Relaxed structures from a DFT study of Cu on Al's site at the 1/2⟨110⟩ 60° dislocation in Al (Fm-3m)

They can include metastable forms and reference structures, such as a clean host or a free molecule. Learned potentials proposed many of the starting structures, and made any amorphous part.

The defect in the dipole's cell (Al629Cu), relaxed in PBEsol with the first 429 atoms held:
630
Lattice="43.3893 0 -0.7098 1.2841 27.7781 0.7352 0 0 8.5178" pbc="T T T"
Al 42.283 10.453 -0.291
Al 39.009 12.646 -0.262
Al 24.313 5.518 -0.17
Al 40.767 8.048 -0.192
Al 37.442 10.248 -0.186
Al 34.174 12.468 -0.155
Al 36.067 0.99 -0.058
Al 32.639 3.179 -0.118
Al 37.671 3.33 -0.068
Al 29.294 5.449 -0.14
Al 34.268 5.519 -0.109
Al 39.254 5.678 -0.104
Al 26.018 7.792 -0.125
Al 30.944 7.769 -0.119
Al 21.109 7.94 -0.125
Al 35.867 7.873 -0.133
Al 27.684 10.086 -0.096
Al 32.569 10.109 -0.125
Al 22.811 10.21 -0.08
Al 41.154 1.187 -0.003
Al 42.734 3.523 -0.03
Al 2.209 8.272 0.344
Al 3.698 10.674 0.251
Al 0.896 5.864 0.652
Al 2.873 1.386 0.794
Al 4.491 3.717 0.83
Al 39.265 24.295 0.781
Al 44.328 24.488 0.819
Al 40.845 26.63 0.753
Al 41.233 19.77 0.943
Al 42.745 22.14 0.854
Al 8.019 1.49 0.991
Al 42.991 15.171 1.014
Al 39.718 17.365 1.043
Al 13.153 1.408 1.09
Al 9.747 3.768 1.118
Al 6.125 5.994 1.135
Al 41.42 12.756 1.096
Al 38.171 14.949 1.142
Al 14.944 3.61 1.175
Al 21.814 5.596 1.242
Al 43.195 8.152 1.166
Al 39.868 10.345 1.187
Al 36.594 12.546 1.214
Al 35.153 3.246 1.332
Al 26.805 5.466 1.262
Al 31.78 5.468 1.298
Al 36.758 5.592 1.316
Al 16.768 5.804 1.251
Al 41.759 5.77 1.322
Al 11.492 6.012 1.274
Al 28.48 7.762 1.299
Al 33.406 7.808 1.298
Al 23.559 7.853 1.292
Al 18.676 8.045 1.302
Al 38.322 7.954 1.264
Al 13.914 8.303 1.338
Al 25.244 10.131 1.331
Al 30.127 10.079 1.312
Al 35.008 10.167 1.269
Al 38.609 1.086 1.392
Al 40.196 3.424 1.367
Al 9.278 8.399 1.398
Al 20.391 10.314 1.353
Al 15.6 10.571 1.396
Al 17.28 12.84 1.433
Al 10.841 10.766 1.463
Al 12.485 13.056 1.479
Al 14.131 15.335 1.505
Al 9.285 15.421 1.545
Al 15.8 17.611 1.541
Al 2.543 26.828 1.519
Al 4.59 8.361 1.597
Al 6.091 10.733 1.584
Al 7.673 13.087 1.55
Al 4.438 15.35 1.617
Al 1.169 17.57 1.647
Al 6.042 17.709 1.586
Al 10.927 17.733 1.557
Al 2.744 19.945 1.594
Al 12.593 20.028 1.586
Al 7.667 20.05 1.58
Al 4.342 22.299 1.57
Al 14.298 22.302 1.631
Al 9.317 22.37 1.6
Al 5.97 24.639 1.578
Al 7.621 26.969 1.622
Al 2.851 12.971 1.67
Al 10.992 24.67 1.651
Al 12.698 26.944 1.728
Al 1.298 10.569 1.763
Al 1.9 3.621 2.147
Al 38.295 26.529 2.14
Al 0.314 1.288 2.159
Al 3.465 5.945 2.217
Al 41.802 24.394 2.223
Al 43.389 26.731 2.198
Al 5.437 1.463 2.298
Al 43.678 19.864 2.326
Al 40.24 22.048 2.268
Al 7.12 3.751 2.441
Al 43.83 12.869 2.449
Al 42.132 17.473 2.403
Al 38.805 19.665 2.425
Al 15.714 1.298 2.523
Al 10.59 1.477 2.476
Al 42.283 10.453 2.548
Al 40.58 15.061 2.495
Al 37.313 17.248 2.538
Al 17.508 3.488 2.596
Al 12.357 3.721 2.583
Al 40.767 8.048 2.648
Al 39.009 12.646 2.577
Al 35.76 14.847 2.631
Al 32.639 3.179 2.722
Al 29.294 5.449 2.7
Al 24.312 5.518 2.669
Al 34.268 5.519 2.73
Al 19.304 5.694 2.663
Al 39.254 5.678 2.736
Al 14.176 5.92 2.684
Al 8.78 6.023 2.666
Al 26.018 7.792 2.714
Al 30.943 7.769 2.72
Al 21.109 7.94 2.714
Al 35.867 7.873 2.706
Al 16.274 8.166 2.736
Al 27.684 10.086 2.743
Al 32.569 10.109 2.714
Al 37.442 10.248 2.653
Al 34.174 12.468 2.684
Al 36.067 0.99 2.781
Al 41.154 1.187 2.837
Al 37.671 3.33 2.771
Al 42.734 3.523 2.809
Al 11.592 8.408 2.785
Al 22.811 10.21 2.76
Al 17.988 10.436 2.791
Al 13.221 10.698 2.846
Al 19.672 12.708 2.832
Al 6.946 8.365 2.88
Al 8.466 10.761 2.934
Al 14.886 12.964 2.875
Al 10.078 13.096 2.929
Al 16.541 15.235 2.907
Al 11.711 15.399 2.942
Al 5.264 13.044 3.023
Al 6.861 15.402 2.995
Al 3.602 17.651 3.031
Al 8.484 17.739 2.988
Al 13.367 17.689 2.969
Al 5.204 20.01 3.003
Al 15.051 19.967 3.008
Al 10.131 20.057 3.002
Al 1.852 22.226 2.984
Al 6.83 22.35 3.002
Al 11.806 22.353 3.037
Al 3.457 24.572 2.968
Al 8.481 24.676 3.034
Al 5.082 26.911 2.983
Al 3.698 10.674 3.091
Al 2.017 15.271 3.087
Al 13.506 24.626 3.097
Al 10.161 26.978 3.105
Al 2.209 8.272 3.184
Al 15.237 26.868 3.173
Al 0.896 5.864 3.491
Al 2.873 1.386 3.633
Al 39.265 24.295 3.62
Al 40.845 26.63 3.592
Al 4.491 3.717 3.669
Al 42.745 22.14 3.694
Al 44.328 24.488 3.658
Al 8.019 1.49 3.83
Al 41.233 19.77 3.782
Al 13.153 1.408 3.929
Al 41.42 12.756 3.935
Al 42.991 15.171 3.853
Al 39.718 17.365 3.882
Al 14.944 3.61 4.014
Al 9.747 3.768 3.958
Al 6.125 5.994 3.974
Al 43.195 8.152 4.005
Al 39.868 10.345 4.027
Al 38.171 14.949 3.981
Al 26.805 5.466 4.102
Al 31.78 5.468 4.137
Al 21.814 5.596 4.082
Al 16.768 5.804 4.09
Al 11.492 6.012 4.114
Al 28.48 7.762 4.138
Al 33.406 7.808 4.137
Al 23.559 7.853 4.131
Al 18.676 8.045 4.142
Al 38.322 7.954 4.104
Al 35.008 10.167 4.108
Al 36.594 12.546 4.053
Al 38.609 1.086 4.231
Al 35.153 3.246 4.171
Al 40.196 3.424 4.206
Al 36.758 5.592 4.155
Al 41.759 5.77 4.161
Al 13.914 8.303 4.177
Al 9.278 8.399 4.238
Al 25.244 10.131 4.17
Al 30.127 10.079 4.152
Al 20.391 10.314 4.192
Al 15.6 10.571 4.235
Al 10.841 10.766 4.302
Al 17.28 12.84 4.272
Al 12.485 13.056 4.318
Al 14.131 15.335 4.344
Al 4.59 8.361 4.436
Al 6.091 10.733 4.423
Al 7.673 13.087 4.389
Al 9.285 15.421 4.384
Al 15.8 17.611 4.38
Al 6.042 17.709 4.425
Al 10.927 17.733 4.397
Al 2.744 19.945 4.433
Al 12.593 20.028 4.425
Al 7.667 20.05 4.419
Al 4.342 22.299 4.409
Al 9.317 22.37 4.44
Al 5.97 24.639 4.417
Al 2.543 26.828 4.358
Al 2.851 12.971 4.509
Al 4.438 15.35 4.456
Al 1.169 17.57 4.487
Al 14.298 22.302 4.47
Al 10.992 24.67 4.49
Al 7.621 26.969 4.461
Al 1.298 10.569 4.602
Al 12.698 26.944 4.567
Al 0.314 1.288 4.998
Al 1.9 3.621 4.986
Al 38.295 26.529 4.98
Al 43.389 26.731 5.037
Al 5.437 1.463 5.137
Al 3.465 5.945 5.056
Al 40.24 22.048 5.107
Al 41.802 24.394 5.062
Al 42.132 17.473 5.243
Al 43.678 19.864 5.165
Al 10.59 1.477 5.316
Al 7.12 3.751 5.281
Al 43.83 12.869 5.289
Al 40.58 15.061 5.334
Al 38.805 19.665 5.265
Al 15.714 1.298 5.362
Al 17.508 3.488 5.436
Al 12.357 3.721 5.422
Al 42.283 10.453 5.387
Al 39.009 12.646 5.417
Al 37.313 17.248 5.377
Al 29.294 5.449 5.539
Al 24.312 5.518 5.508
Al 19.304 5.694 5.502
Al 14.176 5.92 5.523
Al 8.78 6.023 5.506
Al 35.867 7.873 5.545
Al 40.767 8.048 5.487
Al 37.442 10.248 5.493
Al 34.174 12.468 5.523
Al 35.76 14.847 5.471
Al 36.067 0.99 5.62
Al 32.639 3.179 5.561
Al 37.671 3.33 5.61
Al 42.734 3.523 5.648
Al 34.268 5.519 5.57
Al 39.254 5.678 5.575
Al 26.018 7.792 5.553
Al 30.944 7.769 5.56
Al 21.109 7.94 5.553
Al 16.274 8.166 5.576
Al 11.592 8.408 5.624
Al 27.684 10.086 5.582
Al 32.569 10.109 5.554
Al 22.811 10.21 5.599
Al 17.988 10.436 5.63
Al 41.154 1.187 5.676
Al 6.946 8.365 5.72
Al 13.221 10.698 5.685
Al 19.672 12.708 5.671
Al 14.886 12.964 5.714
Al 16.541 15.235 5.746
Al 8.466 10.761 5.773
Al 10.078 13.096 5.768
Al 6.861 15.402 5.835
Al 11.711 15.399 5.781
Al 8.484 17.739 5.827
Al 13.367 17.689 5.809
Al 5.204 20.01 5.842
Al 15.051 19.967 5.847
Al 10.131 20.057 5.841
Al 1.852 22.226 5.823
Al 6.83 22.35 5.841
Al 3.457 24.572 5.807
Al 5.082 26.911 5.823
Al 3.698 10.674 5.93
Al 5.264 13.044 5.863
Al 2.017 15.271 5.926
Al 3.602 17.651 5.871
Al 11.806 22.353 5.877
Al 13.506 24.626 5.936
Al 8.481 24.676 5.873
Al 10.161 26.978 5.945
Al 2.209 8.272 6.023
Al 15.237 26.868 6.012
Al 0.896 5.864 6.33
Al 40.845 26.63 6.432
Al 2.873 1.386 6.472
Al 4.491 3.717 6.508
Al 42.745 22.14 6.533
Al 39.265 24.295 6.459
Al 44.328 24.488 6.497
Al 41.233 19.77 6.622
Al 8.019 1.49 6.669
Al 42.991 15.171 6.692
Al 39.718 17.365 6.722
Al 13.153 1.408 6.769
Al 9.747 3.768 6.797
Al 6.125 5.994 6.814
Al 43.195 8.152 6.845
Al 41.42 12.756 6.775
Al 38.171 14.949 6.82
Al 14.944 3.61 6.853
Al 26.805 5.466 6.941
Al 21.814 5.596 6.921
Al 16.768 5.804 6.929
Al 38.322 7.954 6.943
Al 35.008 10.167 6.948
Al 39.868 10.345 6.866
Al 36.594 12.546 6.893
Al 35.153 3.246 7.01
Al 40.196 3.424 7.046
Al 31.78 5.468 6.976
Al 36.758 5.592 6.995
Al 41.759 5.77 7
Al 11.493 6.012 6.953
Al 28.48 7.762 6.977
Al 33.406 7.808 6.976
Al 23.559 7.853 6.971
Al 18.676 8.045 6.981
Al 13.914 8.303 7.016
Al 25.244 10.131 7.01
Al 30.127 10.079 6.991
Al 20.391 10.314 7.032
Al 38.609 1.086 7.071
Al 9.278 8.399 7.077
Al 15.6 10.571 7.074
Al 10.841 10.766 7.142
Al 17.28 12.84 7.112
Al 7.673 13.087 7.228
Al 12.485 13.056 7.157
Al 14.131 15.335 7.183
Al 9.285 15.421 7.223
Al 15.8 17.611 7.219
Al 10.927 17.733 7.236
Al 4.342 22.299 7.248
Al 2.543 26.828 7.197
Al 4.59 8.361 7.275
Al 6.091 10.733 7.262
Al 2.851 12.971 7.348
Al 4.438 15.35 7.295
Al 1.169 17.57 7.326
Al 6.042 17.709 7.265
Al 2.744 19.945 7.273
Al 12.593 20.028 7.264
Al 7.667 20.05 7.258
Al 14.298 22.302 7.31
Al 9.317 22.37 7.279
Al 5.97 24.639 7.256
Al 10.992 24.67 7.33
Al 7.621 26.969 7.301
Al 1.298 10.569 7.442
Al 12.698 26.944 7.406
Al 0.314 1.288 7.838
Al 1.9 3.621 7.826
Al 38.295 26.529 7.819
Al 3.465 5.945 7.895
Al 40.24 22.048 7.947
Al 41.802 24.394 7.901
Al 43.389 26.731 7.876
Al 5.437 1.463 7.977
Al 43.678 19.864 8.005
Al 7.12 3.751 8.12
Al 43.83 12.869 8.128
Al 42.132 17.473 8.082
Al 38.805 19.665 8.104
Al 15.714 1.298 8.202
Al 10.59 1.477 8.155
Al 40.58 15.061 8.174
Al 37.313 17.248 8.217
Al 17.508 3.488 8.275
Al 12.357 3.721 8.262
Al 19.304 5.694 8.341
Al 8.78 6.023 8.345
Al 35.76 14.847 8.31
Al 14.176 5.92 8.362
Al 16.274 8.166 8.415
Al 11.592 8.408 8.464
Al 17.988 10.436 8.47
Al 13.221 10.698 8.524
Al 19.672 12.708 8.511
Al 6.946 8.365 8.559
Al 8.466 10.761 8.613
Al 14.886 12.964 8.553
Al 10.078 13.096 8.607
Al 16.541 15.235 8.586
Al 11.711 15.399 8.621
Al 13.367 17.689 8.648
Al 3.457 24.572 8.647
Al 5.264 13.044 8.702
Al 6.861 15.402 8.674
Al 3.602 17.651 8.71
Al 8.484 17.739 8.667
Al 5.204 20.01 8.681
Al 15.051 19.967 8.687
Al 10.131 20.057 8.68
Al 1.852 22.226 8.663
Al 6.83 22.35 8.681
Al 11.806 22.353 8.716
Al 8.481 24.676 8.713
Al 5.082 26.911 8.662
Al 2.017 15.271 8.766
Al 13.506 24.626 8.776
Al 10.161 26.978 8.784
Al 15.237 26.868 8.852
Al 25.911 0.861 -0.269
Al 20.826 1.059 -0.306
Al 30.973 0.834 -0.164
Al 27.617 3.146 -0.191
Al 22.585 3.271 -0.234
Al 29.323 12.402 -0.083
Al 30.937 14.73 -0.087
Al 24.482 12.492 -0.044
Al 26.13 14.779 -0.017
Al 29.373 19.392 0.063
Al 24.692 19.523 0.129
Cu 26.66 21.869 0.212
Al 32.512 21.818 0.324
Al 28.728 23.907 0.324
Al 23.627 24.221 0.287
Al 25.447 26.401 0.366
Al 30.548 26.284 0.464
Al 34.13 24.103 0.628
Al 35.737 26.434 0.665
Al 37.714 21.954 0.808
Al 23.373 0.95 1.125
Al 18.272 1.179 1.109
Al 36.407 19.545 1.119
Al 28.44 0.828 1.19
Al 25.107 3.19 1.202
Al 20.052 3.373 1.179
Al 34.917 17.141 1.212
Al 33.525 0.907 1.315
Al 30.126 3.138 1.264
Al 31.749 12.415 1.306
Al 33.347 14.771 1.278
Al 26.899 12.425 1.358
Al 22.074 12.59 1.394
Al 28.53 14.736 1.372
Al 23.735 14.872 1.428
Al 30.152 17.05 1.37
Al 31.688 19.441 1.42
Al 18.942 15.113 1.469
Al 25.409 17.162 1.456
Al 20.626 17.386 1.512
Al 27.039 19.557 1.479
Al 22.337 19.661 1.568
Al 17.5 19.88 1.587
Al 29.866 21.77 1.614
Al 24.398 21.896 1.622
Al 19.3 22.126 1.639
Al 26.209 24.08 1.695
Al 21.09 24.336 1.706
Al 16.025 24.549 1.694
Al 28.005 26.308 1.81
Al 22.886 26.526 1.779
Al 17.782 26.762 1.767
Al 31.501 24.061 1.853
Al 33.171 26.354 2
Al 35.147 21.872 2.08
Al 36.709 24.197 2.153
Al 20.826 1.059 2.534
Al 25.912 0.865 2.568
Al 27.618 3.145 2.647
Al 22.587 3.27 2.606
Al 30.985 0.846 2.676
Al 32.525 17.08 2.721
Al 34.03 19.453 2.708
Al 29.323 12.404 2.757
Al 24.482 12.493 2.796
Al 30.937 14.73 2.754
Al 26.131 14.781 2.82
Al 27.769 17.1 2.829
Al 21.336 14.984 2.868
Al 23.02 17.259 2.907
Al 18.221 17.505 2.949
Al 29.337 19.424 2.895
Al 24.707 19.519 2.966
Al 19.933 19.774 3
Al 27.141 21.85 2.968
Al 21.825 22.02 3.055
Al 16.795 22.224 3.058
Al 23.662 24.204 3.126
Al 18.553 24.448 3.123
Al 32.486 21.817 3.166
Al 28.878 24.043 3.161
Al 25.45 26.407 3.208
Al 20.333 26.646 3.192
Al 30.588 26.319 3.3
Al 34.116 24.098 3.468
Al 35.734 26.432 3.505
Al 37.713 21.955 3.648
Al 18.271 1.179 3.948
Al 28.445 0.832 4.031
Al 23.376 0.947 3.966
Al 25.107 3.187 4.042
Al 20.052 3.374 4.018
Al 36.407 19.546 3.959
Al 30.127 3.14 4.104
Al 31.749 12.416 4.145
Al 33.348 14.771 4.117
Al 34.916 17.142 4.051
Al 33.526 0.905 4.156
Al 26.901 12.428 4.198
Al 22.073 12.588 4.233
Al 28.529 14.743 4.211
Al 30.146 17.059 4.206
Al 23.733 14.87 4.266
Al 18.942 15.113 4.308
Al 25.406 17.146 4.299
Al 20.629 17.387 4.35
Al 31.667 19.446 4.258
Al 27.028 19.483 4.362
Al 22.344 19.662 4.406
Al 17.501 19.881 4.426
Al 29.819 21.787 4.466
Al 24.458 21.899 4.456
Al 19.299 22.127 4.478
Al 26.261 24.09 4.547
Al 21.097 24.338 4.545
Al 16.025 24.549 4.533
Al 22.893 26.522 4.617
Al 17.782 26.763 4.606
Al 31.486 24.058 4.694
Al 28.018 26.329 4.655
Al 33.169 26.351 4.84
Al 35.142 21.874 4.918
Al 36.707 24.198 4.992
Al 25.915 0.861 5.413
Al 20.827 1.06 5.371
Al 22.586 3.27 5.445
Al 30.984 0.844 5.516
Al 27.618 3.144 5.488
Al 34.025 19.457 5.544
Al 29.322 12.404 5.595
Al 24.483 12.491 5.636
Al 30.937 14.731 5.59
Al 32.523 17.081 5.558
Al 26.131 14.778 5.662
Al 21.336 14.984 5.707
Al 27.772 17.089 5.682
Al 23.02 17.259 5.748
Al 29.336 19.421 5.749
Al 18.221 17.505 5.787
Al 24.707 19.523 5.809
Al 19.933 19.775 5.838
Al 27.122 21.857 5.928
Al 21.828 22.02 5.887
Al 16.794 22.224 5.898
Al 32.473 21.82 6.005
Al 28.875 24.043 6.01
Al 23.665 24.205 5.966
Al 18.553 24.448 5.96
Al 20.333 26.646 6.031
Al 30.586 26.318 6.145
Al 25.458 26.401 6.051
Al 34.106 24.096 6.31
Al 35.73 26.43 6.345
Al 37.715 21.954 6.486
Al 23.375 0.949 6.804
Al 18.272 1.179 6.787
Al 36.405 19.544 6.796
Al 28.442 0.827 6.872
Al 30.127 3.138 6.944
Al 25.107 3.19 6.881
Al 20.053 3.373 6.857
Al 34.916 17.141 6.889
Al 33.522 0.904 6.996
Al 26.9 12.425 7.037
Al 31.749 12.415 6.984
Al 33.347 14.772 6.956
Al 30.151 17.053 7.047
Al 22.073 12.59 7.072
Al 28.53 14.735 7.052
Al 23.734 14.871 7.104
Al 18.942 15.113 7.148
Al 25.408 17.156 7.139
Al 31.683 19.439 7.093
Al 20.627 17.386 7.188
Al 27.035 19.531 7.247
Al 22.337 19.66 7.244
Al 17.5 19.879 7.265
Al 29.815 21.77 7.316
Al 24.405 21.898 7.296
Al 19.299 22.125 7.317
Al 26.232 24.071 7.408
Al 21.09 24.336 7.382
Al 16.024 24.55 7.373
Al 17.782 26.763 7.445
Al 31.47 24.05 7.543
Al 28.015 26.302 7.504
Al 22.885 26.528 7.453
Al 33.159 26.347 7.682
Al 35.151 21.871 7.756
Al 36.709 24.198 7.829
Al 32.527 17.078 8.399
Al 34.033 19.45 8.382
Al 21.337 14.984 8.547
Al 27.771 17.09 8.517
Al 23.016 17.256 8.585
Al 18.221 17.506 8.626
Al 19.934 19.776 8.678
Al 21.836 22.019 8.729
Al 16.793 22.224 8.737
Al 18.554 24.448 8.801
Al 20.331 26.648 8.87
